Relaxed point defects in MgZr5N6 (C2/m)

Each is one defect in a periodic cell, named by the atoms that it adds and removes. Nearby atoms may have rearranged, and its site needn't be the most stable one. Unless it was free, the lattice is the bulk crystal's, which may come from another functional.

Cu in place of one Mg atom (CuMg5N36Zr30), relaxed in r2SCAN:
72
Lattice="-3.7284 0 10.5085 4.6352 -4.8349 10.5069 9.2704 0 21.0138" pbc="T T T"
Zr 0.918 -1.603 5.241
Zr 2.77 -1.564 7.86
N 3.675 -3.179 9.143
N 0.926 -1.594 9.191
Zr -0.935 -1.609 10.51
Zr 4.627 -1.62 10.498
N 2.764 -1.596 11.819
Zr 3.7 -3.274 13.114
Zr 0.917 -1.574 13.134
N 1.858 -3.241 14.448
N -0.931 -1.589 14.448
N 4.635 -1.592 14.444
N 4.598 -4.833 14.467
Zr 5.553 -3.228 15.748
Mg 2.766 -4.833 15.763
Zr 2.768 -1.6 15.759
N 6.501 -4.833 17.026
N 3.678 -3.239 17.078
N 0.899 -1.591 17.072
N 6.467 -1.591 17.075
Zr 4.632 -4.833 18.368
Zr 1.814 -3.263 18.406
Zr 7.405 -3.267 18.367
Zr 4.624 -1.574 18.386
N 2.795 -4.833 19.673
N 8.312 -4.833 19.729
N 5.561 -3.237 19.698
N 8.31 -1.652 19.65
N 2.779 -1.597 19.702
Mg 6.483 -4.833 21.007
Zr 3.701 -3.222 21.017
Zr 9.262 -3.211 21.005
Zr 6.51 -1.584 21.011
Cu 1.364 -4.834 21.196
N 4.654 -4.833 22.293
N 7.4 -3.235 22.326
N 4.611 -1.595 22.326
N 1.842 -3.173 22.37
Zr 2.768 -4.833 23.647
Zr 8.342 -4.833 23.636
Zr 5.552 -3.258 23.641
Zr 8.335 -1.557 23.621
Zr 2.765 -1.564 23.658
N 6.45 -4.833 24.982
N 3.704 -3.242 24.955
N 9.27 -3.239 24.951
N 6.493 -1.59 24.955
Mg 4.618 -4.833 26.261
Mg 10.191 -4.833 26.28
Zr 7.403 -3.231 26.266
Zr 4.613 -1.6 26.276
N 8.36 -4.833 27.552
N 5.535 -3.24 27.579
N 11.102 -3.24 27.582
N 8.313 -1.592 27.584
Zr 6.469 -4.833 28.895
Zr 12.06 -4.833 28.921
Zr 9.259 -3.257 28.893
Zr 6.449 -1.568 28.913
N 10.162 -4.833 30.237
N 7.414 -3.234 30.209
Mg 8.329 -4.833 31.527
Zr 11.145 -3.246 31.518
N 6.494 -4.833 32.804
N 11.999 -4.833 32.846
N 9.246 -3.236 32.832
N 6.477 -1.658 32.877
Zr 10.169 -4.833 34.166
Zr 7.401 -3.267 34.165
N 8.285 -4.833 35.505
Zr 9.248 -3.231 36.783
N 10.206 -4.833 38.07

Cu in place of one Zr atom (CuMg6N36Zr29), relaxed in r2SCAN:
72
Lattice="-3.7284 0 10.5085 4.6352 -4.8349 10.5069 9.2704 0 21.0138" pbc="T T T"
N 0.014 -0.046 3.997
Zr 0.927 -1.619 5.304
Zr 2.773 -1.569 7.913
N 3.724 -3.242 9.207
N 0.93 -1.594 9.202
N 3.687 0 9.223
Mg 4.63 -4.819 10.523
Zr -0.936 -1.598 10.515
Zr 1.868 -3.197 10.551
Zr 4.6 -1.604 10.551
N 2.73 -1.529 11.78
Cu 3.938 -3.615 12.97
Zr 0.98 -1.587 13.129
Zr 3.703 -0.053 13.139
N -0.945 -1.585 14.441
N 1.751 -3.207 14.496
N 4.672 -1.529 14.5
Mg 2.783 -4.789 15.716
Zr 5.539 -3.197 15.724
Zr 2.8 -1.61 15.717
Mg -0.02 -0.007 15.757
N 6.507 -4.828 17.026
N 3.683 -3.239 17.066
N 0.902 -1.596 17.08
N 6.475 -1.595 17.073
N 3.717 -0.001 17.053
Zr 4.631 -4.825 18.384
Zr 1.838 -3.255 18.389
Zr 7.419 -3.263 18.384
Zr 4.631 -1.569 18.362
N 2.735 -4.83 19.728
N 5.567 -3.235 19.707
N 2.775 -1.598 19.705
N 8.358 -1.593 19.703
Mg 6.479 -4.82 21.018
Zr 3.707 -3.234 20.986
Zr 9.272 -3.236 21.021
Zr 6.477 -1.619 20.973
Mg 3.702 -0.011 21.031
N 4.629 -4.825 22.321
N 1.906 -3.214 22.293
N 7.405 -3.204 22.341
N 4.625 -1.586 22.346
N 7.388 -0.046 22.281
Zr 5.546 -3.248 23.641
Zr 8.339 -1.557 23.646
Zr 2.747 -4.814 23.651
Zr 2.708 -1.579 23.659
N 3.697 -3.236 24.945
N 9.273 -3.205 24.948
N 6.5 -1.575 24.95
N 6.448 -4.828 24.983
Mg 10.194 -4.821 26.274
Zr 7.407 -3.234 26.269
Zr 4.618 -1.594 26.268
N 5.538 -3.239 27.58
N 11.101 -3.235 27.588
N 8.32 -1.594 27.584
Zr 6.474 -4.822 28.898
Zr 12.042 -4.826 28.903
Zr 9.256 -3.263 28.908
Zr 6.476 -1.562 28.895
N 7.41 -3.24 30.217
N 10.169 -4.829 30.263
N 6.503 -4.83 32.815
N 6.456 -1.583 32.845
N 9.255 -3.235 32.852
Zr 10.231 -4.786 34.16
Zr 7.405 -3.254 34.156
N 8.321 -4.827 35.478
Zr 9.235 -3.232 36.813
N 10.211 -4.829 38.069

Cu in place of one N atom (CuMg6N35Zr30), relaxed in r2SCAN:
72
Lattice="-3.7284 0 10.5085 4.6352 -4.8349 10.5069 9.2704 0 21.0138" pbc="T T T"
N -0.054 -0.015 4.009
Zr 0.915 -1.603 5.274
Mg -1.866 -0.004 5.279
Zr 2.783 -1.577 7.878
N 3.685 -3.239 9.159
N 0.93 -1.588 9.189
N -1.874 -0.029 9.18
Zr 4.56 -1.515 10.428
Zr 1.862 -3.226 10.517
Zr -0.938 -1.583 10.524
N 2.737 -1.569 11.811
N 0.056 -0.01 11.789
Zr 0.933 -1.567 13.134
Zr 3.713 -0.027 13.133
Zr 3.585 -3.262 13.23
Zr -1.81 -0.093 13.229
N 1.814 -3.243 14.495
N -0.909 -1.628 14.491
N 4.638 -1.561 14.491
Zr 5.56 -3.229 15.718
Zr -0.007 -3.219 15.793
Zr 2.785 -1.59 15.776
N 6.52 -4.828 17.045
N 3.687 -3.238 17.081
N 0.905 -1.589 17.081
N 6.485 -1.59 17.073
Zr 4.629 -4.829 18.374
Zr 1.843 -3.253 18.422
Zr 7.42 -3.244 18.367
Zr 4.627 -1.561 18.374
Zr 1.854 -0.005 18.383
N 8.308 -4.785 19.699
N 5.621 -3.228 19.671
N 2.8 -1.566 19.671
N 8.35 -1.609 19.679
Zr 3.817 -3.241 20.921
Mg 9.203 -0.122 20.92
Mg 6.487 -4.831 21.022
Zr 6.48 -1.587 21.017
Mg 3.688 -0.014 21.023
Cu 1.813 -3.274 22.281
N 7.407 -3.227 22.333
N 4.649 -1.578 22.329
N 7.396 -0.02 22.303
Zr 5.532 -3.269 23.639
Zr 8.351 -1.554 23.646
Zr 5.552 -0.014 23.643
Zr 2.784 -1.521 23.699
N 6.456 -4.828 24.986
N 3.742 -3.25 24.997
N 9.28 -3.238 24.956
N 6.493 -1.598 24.954
Mg 4.636 -4.827 26.286
Mg 10.192 -4.827 26.278
Zr 7.414 -3.229 26.257
Zr 4.624 -1.614 26.263
N 8.366 -4.813 27.558
N 5.552 -3.231 27.583
N 11.101 -3.238 27.581
N 8.323 -1.599 27.579
N 5.583 -0.001 27.558
Zr 12.05 -4.807 28.886
Zr 9.268 -3.257 28.904
Zr 6.499 -1.567 28.885
N 10.167 -4.83 30.235
N 7.418 -3.229 30.206
Zr 5.559 -3.228 31.535
N 6.499 -4.803 32.809
N 9.248 -3.234 32.843
N 6.466 -1.647 32.834
Zr 7.39 -3.254 34.153
N 8.315 -4.813 35.51

Sb in place of one Mg atom (Mg5N36SbZr30), relaxed in r2SCAN:
72
Lattice="-3.7284 0 10.5085 4.6352 -4.8349 10.5069 9.2704 0 21.0138" pbc="T T T"
Zr 0.926 -1.605 5.26
Zr 2.777 -1.559 7.872
N 3.705 -3.207 9.154
N 0.943 -1.584 9.189
Zr -0.895 -1.622 10.508
N 2.766 -1.592 11.821
Zr 0.922 -1.563 13.141
Zr 3.686 -3.242 13.182
N 4.601 -4.833 14.485
N 1.856 -3.241 14.46
N -0.924 -1.591 14.457
N 4.651 -1.586 14.454
Mg 2.775 -4.833 15.762
Zr 5.561 -3.226 15.767
Zr 2.774 -1.596 15.763
N 6.527 -4.833 17.034
N 3.693 -3.241 17.065
N 0.897 -1.586 17.071
N 6.473 -1.591 17.068
Zr 1.863 -3.242 18.343
Zr 4.643 -4.833 18.381
Zr 7.413 -3.272 18.379
Zr 4.627 -1.563 18.384
N 2.784 -4.833 19.695
N 8.306 -4.833 19.725
N 5.579 -3.247 19.696
N 2.783 -1.592 19.704
N 8.341 -1.623 19.661
Sb 0.911 -4.833 21.016
Mg 6.487 -4.833 21.02
Zr 3.74 -3.209 21.015
Zr 0.91 -1.559 21.017
Zr 6.444 -1.622 21.017
N 4.661 -4.833 22.299
N 7.401 -3.239 22.329
N 4.605 -1.584 22.336
N 1.843 -3.207 22.371
Zr 8.334 -4.833 23.645
Zr 5.557 -3.268 23.648
Zr 2.795 -4.833 23.69
Zr 2.772 -1.559 23.653
Zr 8.321 -1.589 23.689
N 6.449 -4.833 24.994
N 3.711 -3.24 24.964
N 9.286 -3.245 24.961
N 6.492 -1.59 24.966
Mg 4.63 -4.833 26.275
Mg 10.189 -4.833 26.263
Zr 7.41 -3.235 26.269
Zr 4.623 -1.605 26.264
N 8.37 -4.833 27.544
N 5.533 -3.245 27.578
N 11.108 -3.24 27.575
N 8.328 -1.59 27.572
Zr 12.024 -4.833 28.849
Zr 6.498 -1.589 28.849
Zr 6.485 -4.833 28.893
Zr 9.262 -3.268 28.891
N 10.158 -4.833 30.239
N 7.418 -3.239 30.21
Mg 8.332 -4.833 31.518
Zr 5.546 -3.272 31.524
Zr 11.08 -3.209 31.524
N 6.513 -4.833 32.813
N 12.035 -4.833 32.843
N 9.241 -3.247 32.843
N 6.478 -1.624 32.878
Zr 10.176 -4.833 34.158
Zr 7.407 -3.272 34.16
N 8.292 -4.833 35.504
Zr 9.258 -3.226 36.771
N 10.218 -4.833 38.054

Sb in place of one Zr atom (Mg6N36SbZr29), relaxed in r2SCAN:
72
Lattice="-3.7284 0 10.5085 4.6352 -4.8349 10.5069 9.2704 0 21.0138" pbc="T T T"
Mg -0.002 0 0.001
N -0.034 0 3.979
Zr 0.947 -1.581 5.275
Mg -1.862 0 5.253
N 1.888 0 6.548
Zr 2.787 -1.569 7.881
Zr -0.018 0 7.888
N 3.712 -3.242 9.202
N 0.936 -1.597 9.193
N -1.907 0 9.23
N 3.679 0 9.236
Zr -0.94 -1.593 10.514
Mg 1.849 0 10.51
N 2.755 -1.646 11.81
N 0.033 0 11.787
Zr 3.703 -3.274 13.134
Zr 0.87 -1.589 13.14
Zr -1.869 0 13.134
Sb 3.703 0 13.134
N 1.864 -3.237 14.448
N -0.938 -1.589 14.464
N 4.651 -1.646 14.458
N 1.796 0 14.492
Zr 5.582 -3.254 15.782
Zr 2.753 -1.627 15.8
Mg -0.023 0 15.774
Mg 5.557 0 15.758
N 3.727 0 17.032
N 3.694 -3.242 17.066
N 0.893 -1.593 17.076
N 6.471 -1.597 17.075
Zr 1.839 -3.272 18.388
Zr 7.422 -3.266 18.388
Zr 4.619 -1.569 18.387
Zr 1.839 0 18.388
Zr 7.424 0 18.38
N 5.571 -3.238 19.699
N 2.785 -1.593 19.701
N 8.348 -1.593 19.709
N 5.518 0 19.72
Zr 3.695 -3.242 21.021
Zr 0.925 -1.627 20.977
Zr 6.459 -1.581 20.993
Mg 3.701 0 21.002
N 1.814 -3.237 22.328
N 7.391 -3.189 22.316
N 4.616 -1.589 22.312
N 1.882 0 22.285
N 7.44 0 22.289
Zr 5.505 -3.246 23.647
Zr 2.808 -1.589 23.636
Zr 8.338 -1.561 23.641
Zr 5.547 0 23.643
N 3.697 -3.246 24.971
N 9.286 -3.189 24.965
N 6.499 -1.598 24.955
N 3.644 0 24.989
Zr 7.388 -3.208 26.307
Zr 4.618 -1.593 26.263
N 5.584 0 27.547
N 5.528 -3.242 27.583
N 11.106 -3.238 27.582
N 8.329 -1.593 27.573
Zr 9.254 -3.266 28.894
Zr 6.474 -1.563 28.895
N 7.42 -3.242 30.208
Zr 11.094 -3.254 31.5
Zr 5.56 -3.208 31.484
N 9.251 -3.246 32.819
N 6.449 -1.598 32.835
Zr 7.443 -3.246 34.143
Zr 9.253 -3.242 36.769

Sb in place of one N atom (Mg6N35SbZr30), relaxed in r2SCAN:
72
Lattice="-3.7284 0 10.5085 4.6352 -4.8349 10.5069 9.2704 0 21.0138" pbc="T T T"
N -0.057 -0.02 4.027
N 1.886 0 6.511
Zr 2.771 -1.562 7.863
N 3.674 -3.221 9.131
N 0.935 -1.589 9.189
N -1.859 -0.033 9.166
Zr 4.547 -1.395 10.369
Zr 1.856 -3.218 10.523
Zr -0.928 -1.59 10.524
Mg 1.852 -0.001 10.513
N 2.735 -1.553 11.808
N 0.067 -0.005 11.788
Zr 3.698 -0.011 13.137
Zr 0.923 -1.578 13.151
Zr 3.478 -3.248 13.323
Zr -1.742 -0.174 13.321
N -0.888 -1.66 14.547
N 4.633 -1.567 14.484
N 1.775 -3.263 14.555
Zr 5.552 -3.228 15.742
Zr 2.759 -1.586 15.795
N 3.68 -3.233 17.078
N 0.898 -1.582 17.097
N 6.474 -1.571 17.051
Zr 7.417 -3.248 18.34
Zr 4.638 -4.831 18.363
Zr 1.853 -3.249 18.41
Zr 4.634 -1.55 18.352
N 5.656 -3.233 19.635
N 8.333 -1.632 19.63
N 8.264 -4.749 19.661
N 2.805 -1.559 19.662
Mg 9.133 -0.247 20.806
Zr 3.924 -3.223 20.877
Zr 6.478 -1.593 21.015
Mg 3.696 -0.003 21.011
Sb 1.744 -3.37 22.223
N 7.411 -3.22 22.331
N 4.646 -1.581 22.323
N 7.379 -0.029 22.316
Zr 5.55 -3.268 23.646
Zr 5.537 -0.01 23.645
Zr 8.343 -1.558 23.655
Zr 2.814 -1.471 23.724
N 6.449 -4.83 24.996
N 3.731 -3.255 24.991
N 9.278 -3.24 24.956
N 6.496 -1.596 24.957
Mg 4.648 -4.828 26.304
Mg 10.179 -4.827 26.278
Zr 7.413 -3.234 26.259
Zr 4.628 -1.609 26.272
Zr 10.182 -1.625 26.305
Mg 7.396 -0.02 26.311
N 8.372 -4.816 27.55
N 5.553 -3.228 27.56
N 11.092 -3.246 27.603
N 8.318 -1.597 27.582
N 5.584 -0.006 27.585
Zr 6.49 -4.81 28.867
Zr 12.029 -4.816 28.864
Zr 9.257 -3.257 28.911
Zr 6.506 -1.585 28.867
N 10.174 -4.821 30.234
N 7.42 -3.223 30.211
Zr 5.551 -3.225 31.525
N 6.496 -4.798 32.807
N 9.245 -3.24 32.84
N 6.466 -1.666 32.845
Zr 7.395 -3.266 34.156
N 8.304 -4.807 35.549
Zr 9.25 -3.235 36.8

Y in place of one Mg atom (Mg5N36YZr30), relaxed in r2SCAN:
72
Lattice="-3.7284 0 10.5085 4.6352 -4.8349 10.5069 9.2704 0 21.0138" pbc="T T T"
Y 0 0 0
N -0.039 0 3.981
Zr 0.925 -1.606 5.252
Mg -1.864 0 5.254
N 1.883 0 6.529
Zr 2.782 -1.573 7.876
Zr -0.008 0 7.878
N 3.691 -3.187 9.144
N 0.934 -1.592 9.189
N -1.828 0 9.174
N 3.671 0 9.22
Zr -0.917 -1.615 10.509
Zr 4.635 -1.575 10.507
Mg 1.848 0 10.511
N 2.759 -1.591 11.824
N 0.023 0 11.792
Zr 0.916 -1.566 13.143
Zr 3.7 0 13.139
Zr 3.693 -3.253 13.164
Zr -1.855 0 13.169
N 1.853 -3.24 14.454
N -0.925 -1.593 14.455
N 4.643 -1.588 14.453
N 1.811 0 14.483
Zr 5.56 -3.229 15.759
Zr 2.771 -1.598 15.761
Mg -0.014 0 15.768
Mg 5.556 0 15.754
N 3.731 0 17.04
N 3.689 -3.24 17.068
N 0.899 -1.588 17.069
N 6.467 -1.593 17.067
Zr 1.849 -3.253 18.358
Zr 7.418 -3.262 18.383
Zr 4.626 -1.566 18.379
Zr 1.842 0 18.384
Zr 7.397 0 18.353
N 5.569 -3.243 19.696
N 2.783 -1.591 19.699
N 8.326 -1.648 19.651
N 5.519 0 19.731
Zr 9.27 -3.26 21.014
Zr 3.719 -3.22 21.016
Zr 6.459 -1.615 21.013
Mg 3.694 0 21.011
N 7.394 -3.244 22.331
N 4.608 -1.592 22.333
N 1.871 0 22.302
N 7.37 0 22.348
N 1.851 -3.187 22.378
Zr 5.551 -3.268 23.65
Zr 2.76 -1.573 23.646
Zr 5.55 0 23.644
Zr 8.329 -1.582 23.671
N 3.71 -3.242 24.962
N 9.278 -3.247 24.96
N 6.488 -1.595 24.961
N 3.659 0 24.993
Zr 7.406 -3.237 26.268
Zr 4.617 -1.606 26.27
N 5.58 0 27.541
N 5.534 -3.247 27.576
N 11.102 -3.242 27.574
N 8.324 -1.595 27.575
Zr 9.261 -3.268 28.886
Zr 6.484 -1.582 28.865
N 7.418 -3.244 30.205
Zr 11.094 -3.22 31.52
N 9.243 -3.243 32.84
N 6.486 -1.648 32.885
Zr 7.395 -3.262 34.153
Zr 9.252 -3.229 36.777

Y in place of one Zr atom (Mg6N36YZr29), relaxed in r2SCAN:
72
Lattice="-3.7284 0 10.5085 4.6352 -4.8349 10.5069 9.2704 0 21.0138" pbc="T T T"
Mg -0.002 0 0.001
N -0.032 0 3.973
Zr 0.933 -1.594 5.264
Mg -1.863 0 5.253
N 1.891 0 6.553
Zr 2.783 -1.571 7.882
Zr -0.012 0 7.885
N 3.717 -3.243 9.197
N 0.931 -1.596 9.19
N -1.901 0 9.228
N 3.681 0 9.224
Zr -0.941 -1.599 10.509
Mg 1.849 0 10.511
N 2.739 -1.649 11.791
N 0.018 0 11.79
Zr 3.703 -3.263 13.134
Zr 0.897 -1.58 13.138
Zr -1.871 0 13.135
Y 3.703 0 13.134
N 1.857 -3.243 14.449
N -0.937 -1.595 14.453
N 4.667 -1.649 14.477
N 1.777 0 14.503
Zr 5.569 -3.241 15.771
Zr 2.761 -1.614 15.778
Mg -0.015 0 15.765
Mg 5.557 0 15.757
N 3.725 0 17.044
N 3.689 -3.243 17.071
N 0.895 -1.596 17.079
N 6.475 -1.596 17.078
Zr 1.839 -3.268 18.388
Zr 7.418 -3.264 18.389
Zr 4.623 -1.571 18.386
Zr 1.839 0 18.388
Zr 7.418 0 18.383
N 5.567 -3.239 19.697
N 2.782 -1.596 19.697
N 8.353 -1.592 19.704
N 5.515 0 19.715
Zr 3.694 -3.236 21.016
Zr 0.916 -1.614 20.998
Zr 6.473 -1.594 21.004
Mg 3.692 0 21.011
N 1.821 -3.243 22.327
N 7.374 -3.186 22.298
N 4.615 -1.595 22.324
N 1.9 0 22.273
N 7.438 0 22.295
Zr 5.532 -3.255 23.645
Zr 2.781 -1.58 23.639
Zr 8.338 -1.572 23.641
Zr 5.549 0 23.641
N 3.698 -3.24 24.96
N 9.302 -3.186 24.984
N 6.492 -1.592 24.956
N 3.66 0 24.986
Zr 7.397 -3.221 26.285
Zr 4.619 -1.599 26.268
N 5.579 0 27.549
N 5.531 -3.239 27.586
N 11.11 -3.239 27.585
N 8.324 -1.592 27.578
Zr 9.258 -3.264 28.893
Zr 6.474 -1.567 28.895
N 7.418 -3.239 30.204
Zr 5.552 -3.221 31.505
Zr 11.108 -3.241 31.511
N 9.25 -3.24 32.831
N 6.456 -1.592 32.834
Zr 7.416 -3.255 34.146
Zr 9.254 -3.236 36.774

Y in place of one N atom (Mg6N35YZr30), relaxed in r2SCAN:
72
Lattice="-3.7284 0 10.5085 4.6352 -4.8349 10.5069 9.2704 0 21.0138" pbc="T T T"
N -0.06 -0.007 4.088
Zr 0.912 -1.591 5.29
N 1.866 -0.029 6.539
Zr 2.792 -1.607 7.915
Zr -0.038 -0.003 7.911
N 0.931 -1.585 9.215
N 3.767 -3.305 9.277
Zr 1.889 -3.206 10.54
Zr -0.939 -1.551 10.539
Zr 4.607 -1.413 10.505
N 2.735 -1.516 11.83
Zr 0.95 -1.541 13.133
Zr 3.631 -3.172 13.329
Zr -1.757 -0.017 13.314
N 1.818 -3.216 14.508
N -0.891 -1.603 14.515
N 4.647 -1.533 14.519
Mg 2.769 -4.824 15.798
Zr 0.006 -3.208 15.807
Zr 5.55 -3.222 15.756
Zr 2.778 -1.573 15.81
N 3.681 -3.229 17.108
N 0.904 -1.589 17.103
N 6.471 -1.591 17.062
Zr 7.384 -3.308 18.341
Zr 1.844 -3.255 18.449
Zr 4.614 -1.555 18.386
Zr 1.857 -0.018 18.401
N 8.249 -1.803 19.51
N 8.299 -4.798 19.7
N 5.608 -3.236 19.674
N 2.816 -1.531 19.683
N 2.658 -4.831 19.804
Mg 8.946 -0.447 20.484
Mg 6.489 -4.831 21.035
Zr 3.887 -3.146 20.993
Zr 6.449 -1.609 21.007
Y 1.498 -3.888 21.892
N 4.734 -4.822 22.319
N 7.423 -3.202 22.342
N 4.658 -1.542 22.345
Zr 2.759 -1.59 23.636
Zr 8.375 -1.504 23.645
Zr 8.346 -4.821 23.657
Zr 5.568 -3.245 23.653
N 6.468 -4.813 25.003
N 3.757 -3.22 25.028
N 9.29 -3.214 24.951
N 6.509 -1.577 24.958
Zr 4.618 -1.591 26.241
Mg 4.652 -4.827 26.307
Mg 10.193 -4.819 26.252
Zr 7.421 -3.212 26.256
N 5.585 0 27.549
N 8.365 -4.799 27.565
N 5.548 -3.244 27.573
N 11.089 -3.233 27.565
N 8.331 -1.6 27.588
Zr 11.991 -4.816 28.805
Zr 6.512 -1.612 28.818
Zr 9.273 -3.256 28.921
N 10.169 -4.821 30.244
N 7.416 -3.22 30.213
Mg 8.347 -4.801 31.533
Zr 5.55 -3.251 31.527
N 6.523 -4.775 32.828
N 12.159 -4.812 32.763
N 6.441 -1.537 32.8
N 9.256 -3.21 32.856
Zr 10.21 -4.82 34.149
Zr 7.405 -3.236 34.158
N 8.319 -4.802 35.487

P in place of one Mg atom (Mg5N36PZr30), relaxed in r2SCAN:
72
Lattice="-3.7284 0 10.5085 4.6352 -4.8349 10.5069 9.2704 0 21.0138" pbc="T T T"
Zr 0.909 -1.597 5.253
Zr 2.759 -1.561 7.867
N 3.69 -3.169 9.127
N 0.952 -1.597 9.194
Zr -0.868 -1.633 10.508
N 2.775 -1.6 11.819
Zr 0.924 -1.565 13.137
Zr 3.662 -3.276 13.157
N 4.647 -1.589 14.437
N 4.589 -4.833 14.478
N 1.851 -3.246 14.459
N -0.923 -1.594 14.462
Mg 2.759 -4.833 15.783
Zr 5.544 -3.234 15.76
Zr 2.775 -1.606 15.762
N 6.493 -4.833 17.038
N 3.681 -3.234 17.074
N 0.893 -1.592 17.066
N 6.471 -1.591 17.075
Zr 4.61 -4.833 18.397
Zr 7.395 -3.27 18.375
Zr 1.817 -3.239 18.384
Zr 4.624 -1.57 18.388
N 8.326 -1.661 19.635
N 8.306 -4.833 19.723
N 5.587 -3.234 19.701
N 2.786 -1.592 19.708
N 2.609 -4.833 19.891
Mg 6.494 -4.833 21.016
Zr 3.767 -3.198 21.015
Zr 0.895 -1.589 20.981
Zr 6.512 -1.587 21.017
P 1.337 -4.833 21.193
N 1.792 -3.412 22.214
N 4.674 -4.833 22.292
N 7.41 -3.232 22.326
N 4.622 -1.582 22.329
Zr 8.349 -4.833 23.628
Zr 5.559 -3.266 23.644
Zr 2.762 -1.566 23.64
Zr 2.819 -4.833 23.712
Zr 8.298 -1.555 23.664
N 9.282 -3.243 24.944
N 6.463 -4.833 24.987
N 3.712 -3.237 24.969
N 6.486 -1.585 24.966
Mg 4.632 -4.833 26.279
Mg 10.191 -4.833 26.271
Zr 7.411 -3.225 26.269
Zr 4.611 -1.609 26.265
N 8.371 -4.833 27.546
N 5.528 -3.239 27.573
N 11.106 -3.24 27.582
N 8.316 -1.597 27.58
Zr 6.486 -4.833 28.89
Zr 12.066 -4.833 28.912
Zr 9.26 -3.261 28.895
Zr 6.453 -1.592 28.891
N 10.174 -4.833 30.233
N 7.421 -3.239 30.215
Mg 8.334 -4.833 31.52
Zr 5.531 -3.242 31.488
Zr 11.147 -3.244 31.524
N 6.427 -1.419 32.72
N 6.504 -4.833 32.799
N 9.257 -3.25 32.836
N 12.011 -4.833 32.869
Zr 7.397 -3.265 34.147
Zr 10.162 -4.833 34.157
N 8.264 -4.833 35.477
Zr 9.246 -3.222 36.772
N 10.2 -4.833 38.064

P in place of one Zr atom (Mg6N36PZr29), relaxed in r2SCAN:
72
Lattice="-3.7284 0 10.5085 4.6352 -4.8349 10.5069 9.2704 0 21.0138" pbc="T T T"
Zr 0.939 -1.577 5.271
Zr 2.769 -1.567 7.873
N 3.71 -3.229 9.196
N 0.923 -1.603 9.182
Mg 4.635 -4.833 10.506
Zr -0.94 -1.596 10.507
Zr 4.593 -1.626 10.518
N 2.736 -1.713 11.766
Zr 3.692 -3.246 13.11
Zr 0.965 -1.548 13.136
P 4.154 0 13.375
N 4.632 -1.405 14.342
N 1.874 -3.226 14.443
N -0.93 -1.594 14.449
N 4.604 -4.833 14.465
Mg 2.788 -4.833 15.749
Zr 5.574 -3.254 15.777
Zr 2.719 -1.575 15.779
N 6.509 -4.833 17.023
N 3.688 -3.232 17.054
N 0.889 -1.59 17.09
N 6.468 -1.591 17.064
Zr 4.614 -4.833 18.381
Zr 1.846 -3.264 18.385
Zr 7.405 -3.264 18.38
Zr 4.607 -1.567 18.372
N 2.726 -4.833 19.743
N 8.299 -4.833 19.746
N 5.558 -3.227 19.689
N 2.769 -1.582 19.73
N 8.344 -1.602 19.703
Zr 3.695 -3.235 21.013
Zr 9.228 -3.205 21.026
Zr 6.455 -1.581 20.986
Mg 6.53 -4.833 21.08
N 4.679 -4.833 22.296
N 1.822 -3.228 22.334
N 7.37 -3.116 22.271
N 4.618 -1.589 22.314
Zr 2.765 -4.833 23.647
Zr 5.6 -3.283 23.642
Zr 2.846 -1.591 23.641
Zr 8.328 -1.586 23.617
N 9.266 -3.426 24.849
N 6.377 -4.833 25.04
N 3.706 -3.238 24.956
N 6.509 -1.605 24.951
Mg 4.601 -4.833 26.272
Mg 10.234 -4.832 26.31
Zr 7.354 -3.257 26.286
Zr 4.633 -1.595 26.257
N 8.35 -4.833 27.541
N 5.524 -3.241 27.597
N 11.103 -3.24 27.571
N 8.323 -1.599 27.56
Zr 6.469 -4.833 28.923
Zr 12.051 -4.833 28.883
Zr 9.242 -3.263 28.879
Zr 6.481 -1.567 28.892
N 10.143 -4.833 30.209
N 7.404 -3.249 30.237
Mg 8.356 -4.833 31.493
Zr 11.09 -3.25 31.493
N 12.088 -4.833 32.797
N 9.253 -3.242 32.821
N 6.457 -1.604 32.84
N 6.342 -4.833 32.984
Zr 7.481 -3.241 34.148
Zr 10.204 -4.832 34.156
N 8.31 -4.833 35.496
Zr 9.268 -3.236 36.764
N 10.222 -4.833 38.06

P in place of one N atom (Mg6N35PZr30), relaxed in r2SCAN:
72
Lattice="-3.7284 0 10.5085 4.6352 -4.8349 10.5069 9.2704 0 21.0138" pbc="T T T"
N -0.049 -0.013 4.011
Zr 0.921 -1.61 5.272
Zr 2.778 -1.565 7.871
N 3.696 -3.229 9.158
N 0.936 -1.59 9.191
N -1.872 -0.019 9.189
Zr 4.588 -1.498 10.43
Zr 1.855 -3.225 10.513
Zr -0.931 -1.596 10.515
N 2.742 -1.566 11.818
N 0.055 -0.005 11.791
Zr 0.921 -1.571 13.14
Zr 3.703 -0.002 13.138
Zr 3.587 -3.262 13.233
Zr -1.807 -0.097 13.231
N 1.816 -3.246 14.501
N -0.903 -1.628 14.499
N 4.641 -1.574 14.473
Zr -0.012 -3.229 15.775
Zr 5.56 -3.228 15.755
Zr 2.771 -1.593 15.778
N 6.524 -4.831 17.033
N 3.687 -3.235 17.077
N 0.902 -1.585 17.086
N 6.478 -1.581 17.064
Zr 4.637 -4.831 18.375
Zr 1.847 -3.255 18.399
Zr 7.42 -3.251 18.367
Zr 4.635 -1.558 18.371
N 8.291 -4.786 19.695
N 5.62 -3.235 19.668
N 2.8 -1.568 19.672
N 8.353 -1.603 19.677
Zr 3.817 -3.229 20.938
Mg 9.197 -0.134 20.906
Mg 6.489 -4.833 21.019
Zr 6.484 -1.595 21.017
Mg 3.698 0 21.014
P 1.791 -3.298 22.276
N 7.407 -3.229 22.332
N 4.638 -1.582 22.329
N 7.406 -0.019 22.308
Zr 5.554 -3.264 23.647
Zr 5.548 -0.003 23.645
Zr 8.343 -1.566 23.651
Zr 2.793 -1.515 23.689
N 6.453 -4.832 24.99
N 3.726 -3.245 24.979
N 9.281 -3.24 24.957
N 6.496 -1.595 24.957
Mg 4.636 -4.828 26.287
Mg 10.19 -4.828 26.276
Zr 7.413 -3.231 26.266
Zr 4.627 -1.603 26.275
Mg 7.405 -0.009 26.292
N 8.37 -4.823 27.552
N 5.547 -3.233 27.574
N 11.104 -3.241 27.592
N 8.323 -1.595 27.584
Zr 6.486 -4.821 28.883
Zr 12.045 -4.823 28.881
Zr 9.264 -3.258 28.904
Zr 6.493 -1.575 28.884
N 10.169 -4.825 30.237
N 7.422 -3.231 30.21
Zr 5.55 -3.226 31.526
N 6.5 -4.807 32.809
N 9.248 -3.239 32.839
N 6.464 -1.638 32.842
Zr 7.4 -3.262 34.155
N 8.306 -4.815 35.524
N 10.222 -4.834 38.074
